Relaxed crystal structures

CuMoTe2S6 (P21/m), relaxed in r2SCAN+rVV10:
{"group": "P2_1/m", "cell": {"a": 6.098, "b": 3.517, "c": 19.37, "beta": 93.97}, "sites": [["Cu", "2e", 0.2452, 0.25, 0.0026], ["Mo", "2e", 0.3167, 0.25, 0.4956], ["Te", "2e", 0.6507, 0.25, 0.7458], ["Te", "2e", 0.8526, 0.25, 0.3116], ["S", "2e", 0.5617, 0.25, 0.1663], ["S", "2e", 0.5864, 0.25, 0.0637], ["S", "2e", 0.6033, 0.25, 0.5825], ["S", "2e", 0.906, 0.25, 0.4387], ["S", "2e", 0.9136, 0.25, 0.9333], ["S", "2e", 0.974, 0.25, 0.8312]]}

CuMoTe2S6 (Pm), relaxed in r2SCAN+rVV10:
{"group": "Pm", "cell": {"a": 9.62, "b": 27.671, "c": 5.509, "beta": 90.31}, "sites": [["Mo", "1b", 0.03, 0.5, 0.05], ["Mo", "1b", 0.3649, 0.5, 0.0491], ["Mo", "1b", 0.6981, 0.5, 0.0483], ["Mo", "1b", 0.197, 0.5, 0.547], ["Mo", "1b", 0.5305, 0.5, 0.5482], ["Mo", "1b", 0.8642, 0.5, 0.5483], ["S", "2c", 0.03, 0.4438, 0.3828], ["S", "2c", 0.3639, 0.4438, 0.3826], ["S", "2c", 0.6969, 0.444, 0.3825], ["S", "2c", 0.1968, 0.4443, 0.8822], ["S", "2c", 0.5316, 0.444, 0.8818], ["S", "2c", 0.8643, 0.444, 0.8814], ["Cu", "1a", 0.0223, 0, 0.2752], ["Cu", "1a", 0.5209, 0, 0.2768], ["S", "1a", 0.1089, 0, 0.6646], ["S", "1a", 0.6083, 0, 0.6642], ["S", "1a", 0.4402, 0, 0.8823], ["S", "1a", 0.941, 0, 0.8855], ["Cu", "2c", 0.2769, 0.0605, 0.7815], ["Cu", "2c", 0.7735, 0.0605, 0.7755], ["S", "2c", 0.3546, 0.0647, 0.3869], ["S", "2c", 0.8504, 0.0638, 0.3828], ["S", "2c", 0.187, 0.064, 1.163], ["S", "2c", 0.6816, 0.0631, 1.1603], ["S", "2c", 0.0506, 0.1604, 0.5653], ["Te", "2c", 0.2262, 0.2107, 0.7464], ["S", "2c", 0.3779, 0.1428, 0.8735], ["Te", "2c", 0.5666, 0.147, 0.5909], ["S", "2c", 0.7233, 0.1922, 0.8676], ["Te", "2c", 0.9171, 0.1384, 0.9223], ["Te", "2c", -0.0286, 0.2752, 0.0253], ["S", "2c", 0.1526, 0.3177, 0.2498], ["Te", "2c", 0.3331, 0.3348, 0.9672], ["S", "2c", 0.4802, 0.2667, 0.0582], ["Te", "2c", 0.6327, 0.2918, 0.3848], ["S", "2c", 0.793, 0.3347, 1.138]]}

CuMoTe2S6 (P-1), relaxed in r2SCAN+rVV10:
{"group": "P-1", "cell": {"a": 6.286, "b": 5.565, "c": 53.365, "alpha": 91.26, "beta": 93.41, "gamma": 90.08}, "sites": [["Cu", "2i", 0.8229, 0.5038, 0.027], ["Cu", "2i", 0.327, 0.006, 0.0267], ["S", "2i", 0.4372, 0.6147, 0.0355], ["S", "2i", 0.9377, 0.8974, 0.0341], ["S", "2i", 0.2221, 0.3969, 0.0168], ["S", "2i", 0.7184, 0.1108, 0.0165], ["Cu", "2i", 0.4733, 0.5188, 0.0798], ["Cu", "2i", -0.0424, 0.0096, 0.0773], ["S", "2i", 0.0949, 0.6419, 0.088], ["S", "2i", 0.5986, 0.9085, 0.0875], ["S", "2i", 0.8754, 0.4072, 0.071], ["S", "2i", 0.377, 0.1228, 0.0698], ["S", "2i", 0.866, 0.5327, 0.1805], ["S", "2i", 0.555, 0.1317, 0.217], ["S", "2i", 0.1812, 0.9851, 0.1619], ["S", "2i", 0.5295, 0.389, 0.1248], ["Te", "2i", 0.6573, 0.5525, 0.2171], ["Te", "2i", 0.1784, 0.0951, 0.2057], ["Te", "2i", 0.1532, 0.3258, 0.1343], ["Te", "2i", 0.6918, 0.739, 0.1455], ["S", "2i", 0.4988, 0.6278, 0.3019], ["S", "2i", 0.2209, 0.4611, 0.3577], ["S", "2i", 0.8132, 0.0796, 0.3218], ["S", "2i", 0.1585, 0.1884, 0.2682], ["Te", "2i", 0.3502, 0.8111, 0.3383], ["Te", "2i", 0.8408, 0.4327, 0.3482], ["Te", "2i", 0.7898, 0.1616, 0.2777], ["Te", "2i", 0.2503, -0.3891, 0.2658], ["Mo", "2i", -0.0302, 0.3201, 0.4415], ["Mo", "2i", 0.4703, 0.3204, 0.4415], ["Mo", "2i", 0.2208, 0.82, 0.4416], ["Mo", "2i", 0.7207, 0.8209, 0.4419], ["S", "2i", -0.0455, 0.6479, 0.4125], ["S", "2i", 0.458, 0.6477, 0.4126], ["S", "2i", 0.2054, 0.1451, 0.4123], ["S", "2i", 0.7048, 0.145, 0.4124], ["S", "2i", -0.0142, 0.6579, 0.4708], ["S", "2i", 0.4849, 0.6582, 0.4709], ["S", "2i", 0.2347, 0.1588, 0.4707], ["S", "2i", 0.7351, 0.16, 0.4708]]}

TeS (P3221), no spin, relaxed in r2SCAN+rVV10:
{"group": "P3_221", "cell": {"a": 4.383, "c": 10.319}, "sites": [["Te", "3a", 0.2757, 0, "2/3"], ["S", "3b", 0.1836, 0, "1/6"]]}

Cu2TeS3 (P-1), no spin, relaxed in r2SCAN+rVV10:
{"group": "P-1", "cell": {"a": 6.163, "b": 6.293, "c": 7.646, "alpha": 69.82, "beta": 99.98, "gamma": 118.2}, "sites": [["S", "2i", 0.2733, 0.8587, 0.3334], ["S", "2i", 0.6144, 0.5787, 0.1838], ["S", "2i", 0.9234, 0.2307, 0.1463], ["Te", "2i", 0.6697, 0.8467, 0.3743], ["Cu", "2i", -0.0239, 0.562, 0.2248], ["Cu", "2i", 0.276, 0.2108, 0.1216]]}

CuMoTe2S6 (P1), relaxed in r2SCAN+rVV10:
{"group": "P1", "cell": {"a": 6.21, "b": 5.535, "c": 56.807, "alpha": 90.59, "beta": 89.6, "gamma": 90.04}, "sites": [["Cu", "1a", 0.809, 0.498, 0.0257], ["Cu", "1a", 0.3078, 0.0044, 0.026], ["Cu", "1a", 0.4195, 0.5161, 0.0729], ["Cu", "1a", 0.9039, 0.9894, 0.0763], ["Cu", "1a", 0.1843, 0.4994, 0.9748], ["Cu", "1a", 0.6833, -0.01, 0.9749], ["Cu", "1a", 0.5736, 0.4775, 0.9264], ["Cu", "1a", 0.0758, 0.0008, 0.9278], ["S", "1a", 0.4184, 0.6124, 0.0326], ["S", "1a", 0.9133, 0.8922, 0.034], ["S", "1a", 0.2056, 0.3932, 0.0161], ["S", "1a", 0.7077, 0.1054, 0.0163], ["S", "1a", 0.048, 0.6102, 0.0827], ["S", "1a", 0.5314, 0.8893, 0.0855], ["S", "1a", 0.8318, 0.39, 0.0663], ["S", "1a", 0.3341, 0.1173, 0.0673], ["S", "1a", 0.5764, 0.3834, 0.9676], ["S", "1a", 0.0752, 0.1046, 0.9679], ["S", "1a", 0.7874, 0.6022, 0.9844], ["S", "1a", 0.2864, 0.8894, 0.9847], ["S", "1a", 0.9465, 0.3673, 0.9166], ["S", "1a", 0.4445, 0.1006, 0.9172], ["S", "1a", 0.1569, 0.5995, 0.9327], ["S", "1a", 0.6573, 0.8787, 0.9336], ["Te", "1a", 0.6656, 0.4621, 0.1317], ["Te", "1a", 1.0006, 0.145, 0.1219], ["Te", "1a", 0.9162, 0.7964, 0.1548], ["Te", "1a", 0.364, 0.112, 0.1829], ["Te", "1a", 0.5968, 0.4484, 0.2078], ["Te", "1a", 0.2571, 0.7701, 0.2163], ["Te", "1a", 0.7566, -0.0112, 0.2468], ["Te", "1a", 1.0959, 0.3098, 0.2546], ["Te", "1a", 0.8739, 0.6513, 0.2802], ["Te", "1a", 0.4377, -0.0567, 0.3099], ["Te", "1a", 0.4763, 0.5998, 0.3444], ["Te", "1a", 0.1609, 0.2829, 0.3284], ["Te", "1a", 0.5942, 0.0609, 0.3872], ["Te", "1a", 0.9869, -0.1133, 0.3747], ["Te", "1a", 1.0858, 0.5599, 0.4112], ["Te", "1a", 0.6972, 0.3923, 0.4234], ["S", "1a", 0.502, 0.645, 0.8798], ["S", "1a", 0.3846, 0.3993, 0.8558], ["S", "1a", 0.221, 0.5887, 0.8306], ["S", "1a", 0.4349, 0.6629, 0.8038], ["S", "1a", 0.528, 1.0188, 0.8078], ["S", "1a", 0.8349, 1.0312, 0.8212], ["S", "1a", 0.83, 1.06, 0.8574], ["S", "1a", 0.8222, 0.7219, 0.8717], ["S", "1a", 0.7103, 0.5257, 0.7457], ["S", "1a", 0.9662, 0.5478, 0.6939], ["S", "1a", 0.3087, 0.968, 0.7119], ["S", "1a", 1.0264, 0.9713, 0.7635], ["S", "1a", 0.857, 0.3228, 0.7197], ["S", "1a", 0.2878, 0.6175, 0.7002], ["S", "1a", 0.3268, 0.974, 0.7481], ["S", "1a", 0.9389, 0.619, 0.7702], ["Mo", "1a", 0.2854, 0.6311, 0.6152], ["Mo", "1a", 0.7849, 0.631, 0.6152], ["Mo", "1a", 0.0347, 0.1317, 0.6151], ["Mo", "1a", 0.5345, 0.1307, 0.615], ["S", "1a", 0.2835, 0.3014, 0.6427], ["S", "1a", 0.7816, 0.301, 0.6425], ["S", "1a", 0.0336, 0.8035, 0.6426], ["S", "1a", 0.5339, 0.8028, 0.6427], ["S", "1a", 0.2863, 0.2969, 0.5876], ["S", "1a", 0.7865, 0.2966, 0.5876], ["S", "1a", 0.037, 0.7963, 0.5877], ["S", "1a", 0.5368, 0.7956, 0.5876], ["Mo", "1a", 0.2912, 0.2848, 0.5052], ["Mo", "1a", 0.7915, 0.2844, 0.5051], ["Mo", "1a", 0.0421, 0.7851, 0.5052], ["Mo", "1a", 0.5414, 0.7845, 0.5053], ["S", "1a", 0.2896, 0.6192, 0.5328], ["S", "1a", 0.7903, 0.619, 0.5327], ["S", "1a", 0.0394, 0.1196, 0.5327], ["S", "1a", 0.5398, 0.1198, 0.5327], ["S", "1a", 0.2938, 0.6136, 0.4777], ["S", "1a", 0.7935, 0.6149, 0.4778], ["S", "1a", 0.0433, 0.1137, 0.4775], ["S", "1a", 0.5423, 0.1124, 0.4777]]}

CuMoTe2S6 (P1), relaxed in r2SCAN+rVV10:
{"group": "P1", "cell": {"a": 6.255, "b": 5.519, "c": 55.346, "alpha": 91.14, "beta": 90.31, "gamma": 90.06}, "sites": [["Cu", "1a", 0.809, 0.498, 0.0257], ["Cu", "1a", 0.3087, 0.0048, 0.026], ["Cu", "1a", 0.4199, 0.5223, 0.0742], ["Cu", "1a", 0.9059, 0.9935, 0.0777], ["Cu", "1a", 0.1793, 0.495, 0.9737], ["Cu", "1a", 0.6813, 0.9827, 0.9734], ["Cu", "1a", 0.5669, 0.4623, 0.9252], ["Cu", "1a", 0.0668, -0.0056, 0.9252], ["S", "1a", 0.4181, 0.6136, 0.0329], ["S", "1a", 0.9129, 0.8927, 0.0344], ["S", "1a", 0.2042, 0.3923, 0.016], ["S", "1a", 0.7073, 0.104, 0.0161], ["S", "1a", 0.0523, 0.6157, 0.0842], ["S", "1a", 0.5357, 0.8958, 0.0871], ["S", "1a", 0.8368, 0.3933, 0.0672], ["S", "1a", 0.3384, 0.1225, 0.0683], ["S", "1a", 0.5705, 0.3746, 0.9666], ["S", "1a", 0.0701, 0.0993, 0.9665], ["S", "1a", 0.7842, 0.5977, 0.9834], ["S", "1a", 0.2823, 0.8853, 0.9837], ["S", "1a", 0.9331, 0.3624, 0.9146], ["S", "1a", 0.4324, 0.0907, 0.9142], ["S", "1a", 0.148, 0.5927, 0.9308], ["S", "1a", 0.6479, 0.8664, 0.9303], ["Te", "1a", 0.6676, 0.4687, 0.1332], ["Te", "1a", 0.0027, 0.1516, 0.1246], ["Te", "1a", 0.9063, 0.8082, 0.1583], ["Te", "1a", 0.3552, 0.1185, 0.1869], ["Te", "1a", 0.6055, 0.4569, 0.2107], ["Te", "1a", 0.272, 0.7778, 0.2217], ["Te", "1a", 0.7746, 1.0055, 0.2502], ["Te", "1a", 0.1079, 0.3269, 0.2613], ["Te", "1a", 0.8618, 0.6664, 0.285], ["Te", "1a", 0.4231, 0.9439, 0.3137], ["Te", "1a", 0.5165, 0.6084, 0.3488], ["Te", "1a", 0.1771, 0.2845, 0.3373], ["Te", "1a", 0.9942, 0.8508, 0.373], ["Te", "1a", 0.6886, 0.202, 0.3893], ["S", "1a", 0.9139, 0.5284, 0.4033], ["S", "1a", 0.4925, 0.8084, 0.4334], ["Te", "1a", 0.2261, 0.1292, 0.4291], ["Te", "1a", 0.34, 0.5071, 0.4599], ["S", "1a", 0.87, 1.0426, 0.4881], ["S", "1a", 1.0043, 0.2972, 0.5112], ["S", "1a", 0.1837, 1.1315, 0.5375], ["S", "1a", 0.9959, 1.0595, 0.5668], ["S", "1a", 0.8906, 0.7074, 0.563], ["S", "1a", 0.5737, 0.7142, 0.5534], ["S", "1a", 0.5474, 0.6592, 0.5166], ["S", "1a", 0.5602, 0.9867, 0.4995], ["S", "1a", 0.1814, 0.5, 0.6096], ["S", "1a", 0.3723, 0.6278, 0.6372], ["S", "1a", 0.3464, -0.0058, 0.6317], ["S", "1a", 0.5988, 0.0718, 0.6103], ["S", "1a", 0.8158, 0.1936, 0.6366], ["S", "1a", 0.8823, 0.5318, 0.625], ["Mo", "1a", 0.4579, 0.6939, 0.7209], ["Mo", "1a", 0.9577, 0.6943, 0.721], ["Mo", "1a", 0.2085, 0.1944, 0.7211], ["Mo", "1a", 0.7084, 0.1938, 0.7209], ["S", "1a", 0.4572, 0.3552, 0.6928], ["S", "1a", 0.958, 0.3566, 0.6928], ["S", "1a", 0.2057, 0.8573, 0.6929], ["S", "1a", 0.7066, 0.8554, 0.6926], ["S", "1a", 0.4603, 0.3676, 0.7492], ["S", "1a", 0.9594, 0.3674, 0.7492], ["S", "1a", 0.2095, 0.8671, 0.7492], ["S", "1a", 0.709, 0.8673, 0.7491], ["Mo", "1a", 0.4633, 0.3817, 0.8335], ["Mo", "1a", 0.9632, 0.3826, 0.8336], ["Mo", "1a", 0.2134, 0.8822, 0.8337], ["Mo", "1a", 0.7133, 0.8817, 0.8337], ["S", "1a", 0.4618, 0.709, 0.8054], ["S", "1a", 0.9621, 0.7095, 0.8055], ["S", "1a", 0.2117, 0.2084, 0.8054], ["S", "1a", 0.7121, 0.2082, 0.8054], ["S", "1a", 0.4648, 0.7183, 0.8619], ["S", "1a", 0.9646, 0.7208, 0.862], ["S", "1a", 0.2142, 0.2214, 0.8617], ["S", "1a", 0.7146, 0.2198, 0.8617]]}

CuMoTe2S6 (P1), relaxed in r2SCAN+rVV10:
{"group": "P1", "cell": {"a": 6.217, "b": 5.553, "c": 56.193, "alpha": 90.85, "beta": 89.58, "gamma": 89.92}, "sites": [["Cu", "1a", 0.08, 0, 0.076], ["Cu", "1a", 0.5753, 0.4992, 0.0748], ["Cu", "1a", 0.1134, 0.3621, 0.0248], ["Cu", "1a", 0.6041, 0.8623, 0.0257], ["Cu", "1a", 0.1301, 0.708, 0.9724], ["Cu", "1a", 0.5882, 0.2069, 0.9727], ["Cu", "1a", 0.0736, 0.0645, 0.9263], ["Cu", "1a", 0.6456, 0.5644, 0.9262], ["S", "1a", 0.1963, 0.618, 0.0838], ["S", "1a", 0.4922, 0.1163, 0.085], ["S", "1a", 1.0001, 0.3937, 0.0649], ["S", "1a", 0.6968, 0.8874, 0.0673], ["S", "1a", 0.1998, 0.9694, 0.0339], ["S", "1a", 0.5029, 0.472, 0.0329], ["S", "1a", 1.0083, 0.7464, 0.0151], ["S", "1a", 0.6996, 0.2439, 0.0149], ["S", "1a", 0.2066, 0.3211, 0.9838], ["S", "1a", 0.5065, 0.8201, 0.9838], ["S", "1a", 1.0032, 0.0903, 0.9673], ["S", "1a", 0.7124, 0.5906, 0.9672], ["S", "1a", 0.2117, 0.6819, 0.9302], ["S", "1a", 0.509, 0.1814, 0.9307], ["S", "1a", 1.0028, 0.4438, 0.9148], ["S", "1a", 0.7191, 0.9442, 0.9149], ["Te", "1a", 0.6863, 0.4863, 0.1246], ["Te", "1a", 0.0278, 0.1618, 0.1226], ["Te", "1a", 0.8892, 0.8222, 0.1541], ["Te", "1a", 0.3438, 0.1303, 0.1814], ["Te", "1a", 0.6169, 0.4588, 0.2025], ["Te", "1a", 0.2851, 0.7811, 0.2152], ["Te", "1a", 0.7867, 1.0106, 0.2429], ["Te", "1a", 0.1204, 0.3306, 0.2534], ["Te", "1a", 0.8833, 0.6736, 0.2773], ["Te", "1a", 0.4526, 0.976, 0.3081], ["Te", "1a", 0.4993, 0.6346, 0.3429], ["Te", "1a", 0.1823, 0.3174, 0.3273], ["Te", "1a", 0.6184, 0.0792, 0.3871], ["Te", "1a", 1.0073, 0.9113, 0.3726], ["Te", "1a", 0.1211, 0.5618, 0.4072], ["Te", "1a", 0.7343, 0.425, 0.4225], ["S", "1a", 0.2725, 0.0495, 0.4539], ["S", "1a", 0.3975, 0.2877, 0.4786], ["S", "1a", 0.5608, 0.1006, 0.504], ["S", "1a", 0.3515, 0.0347, 0.5317], ["S", "1a", 0.2558, 0.6805, 0.5284], ["S", "1a", 0.9488, 0.6718, 0.515], ["S", "1a", 0.9533, 0.6432, 0.4784], ["S", "1a", 0.9572, 0.9805, 0.4638], ["S", "1a", 0.0763, 0.1876, 0.5912], ["S", "1a", 0.8184, 0.1665, 0.6435], ["S", "1a", 0.4766, 0.7479, 0.625], ["S", "1a", 0.7625, 0.7417, 0.5732], ["S", "1a", 0.9273, 0.3903, 0.6174], ["S", "1a", 0.4973, 0.0972, 0.6371], ["S", "1a", 0.461, 0.7411, 0.5884], ["S", "1a", 0.8502, 0.0921, 0.5663], ["Mo", "1a", 0.4991, 0.759, 0.7234], ["Mo", "1a", 0.9997, 0.7592, 0.7235], ["Mo", "1a", 0.25, 0.259, 0.7234], ["Mo", "1a", 0.7499, 0.2594, 0.7233], ["S", "1a", 0.5014, 0.4238, 0.6955], ["S", "1a", 1.0026, 0.4244, 0.6957], ["S", "1a", 0.2506, 0.9227, 0.6956], ["S", "1a", 0.7511, 0.9219, 0.6957], ["S", "1a", 0.4981, 0.4312, 0.7511], ["S", "1a", 0.9978, 0.431, 0.7512], ["S", "1a", 0.2477, 0.9318, 0.7512], ["S", "1a", 0.7473, 0.9321, 0.7512], ["Mo", "1a", 0.4925, 0.4406, 0.8343], ["Mo", "1a", 0.9927, 0.4407, 0.8344], ["Mo", "1a", 0.2421, 0.9406, 0.8343], ["Mo", "1a", 0.7419, 0.9407, 0.8344], ["S", "1a", 0.4944, 0.7684, 0.8065], ["S", "1a", 0.9936, 0.7681, 0.8066], ["S", "1a", 0.2441, 0.2685, 0.8065], ["S", "1a", 0.7449, 0.2681, 0.8066], ["S", "1a", 0.4892, 0.7758, 0.8621], ["S", "1a", 0.9907, 0.7774, 0.8622], ["S", "1a", 0.2418, 0.2758, 0.8621], ["S", "1a", 0.7403, 0.2773, 0.8622]]}

CuMoTe2S6 (Pca21), relaxed in r2SCAN+rVV10:
{"group": "Pca2_1", "cell": {"a": 6.335, "b": 23.838, "c": 5.601}, "sites": [["Cu", "4a", 0.0184, 0.058, 0], ["Mo", "4a", 0.1248, 0.5, 0.156], ["Te", "4a", 0.0565, 0.7928, 0.2269], ["Te", "4a", 0.1082, 0.697, 0.8015], ["S", "4a", 0.0777, 0.964, 0.8946], ["S", "4a", 0.0945, 0.8474, 0.5878], ["S", "4a", 0.1089, 0.0826, 0.6106], ["S", "4a", 0.1252, 0.4349, 0.4887], ["S", "4a", 0.1251, 0.5648, 0.4879], ["S", "4a", 0.1273, 0.2846, 0.9764]]}
